Relaxed crystal structures

CaNp2O6 (C2/c), relaxed in r2SCAN:
{"group": "C2/c", "cell": {"a": 6.185, "b": 11.926, "c": 6.835, "beta": 111.62}, "sites": [["Ca", "4e", 0, 0.0798, 0.25], ["Np", "4e", 0, 0.4203, 0.25], ["Np", "4e", 0, 0.7429, 0.25], ["O", "8f", 0.1512, 0.0836, 0.6392], ["O", "8f", 0.0781, 0.4098, 0.5991], ["O", "8f", 0.1486, 0.7586, 0.6359]]}

CaTa2O6 (C2/c), relaxed in r2SCAN:
{"group": "C2/c", "cell": {"a": 6.143, "b": 11.583, "c": 6.212, "beta": 113.03}, "sites": [["Ca", "4e", 0, 0.0764, 0.25], ["Ta", "4e", 0, 0.4541, 0.25], ["Ta", "4e", 0, 0.7566, 0.25], ["O", "8f", 0.1825, 0.0969, 0.6756], ["O", "8f", 0.0538, 0.4056, 0.5838], ["O", "8f", 0.1515, 0.7914, 0.6021]]}

CaHf2O5 (Cc), relaxed in r2SCAN:
{"group": "Cc", "cell": {"a": 6.307, "b": 10.924, "c": 6.37, "beta": 109.98}, "sites": [["Ca", "4a", 0, 0.0803, 0.25], ["Hf", "4a", -0.0029, 0.4406, 0.2587], ["Hf", "4a", 0.0253, 0.7548, 0.2199], ["O", "4a", 0.1538, 0.0767, 0.6351], ["O", "4a", 0.1106, 0.4223, 0.6069], ["O", "4a", 0.9259, 0.3862, 0.8944], ["O", "4a", 0.3286, 0.6337, 0.8284], ["O", "4a", 0.8652, 0.7491, 0.8862]]}

MgHf2O5 (Cc), no spin, relaxed in r2SCAN:
{"group": "Cc", "cell": {"a": 6.158, "b": 11.14, "c": 5.716, "beta": 110.13}, "sites": [["Mg", "4a", 0, 0.0801, 0.25], ["Hf", "4a", -0.0383, 0.4217, 0.1836], ["Hf", "4a", 0.0361, 0.7324, 0.2058], ["O", "4a", 0.0975, 0.083, 0.6298], ["O", "4a", 0.152, 0.4322, 0.5778], ["O", "4a", 0.8414, 0.407, 0.7956], ["O", "4a", 0.197, 0.6951, 0.5974], ["O", "4a", 0.9007, 0.7444, 0.8026]]}

CaPu2O6 (C2/c), relaxed in r2SCAN:
{"group": "C2/c", "cell": {"a": 6.228, "b": 11.675, "c": 6.731, "beta": 111.06}, "sites": [["Ca", "4e", 0, 0.0809, 0.25], ["Pu", "4e", 0, 0.4173, 0.25], ["Pu", "4e", 0, 0.7449, 0.25], ["O", "8f", 0.1519, 0.0865, 0.6408], ["O", "8f", 0.0867, 0.4117, 0.6083], ["O", "8f", 0.1368, 0.7555, 0.6249]]}
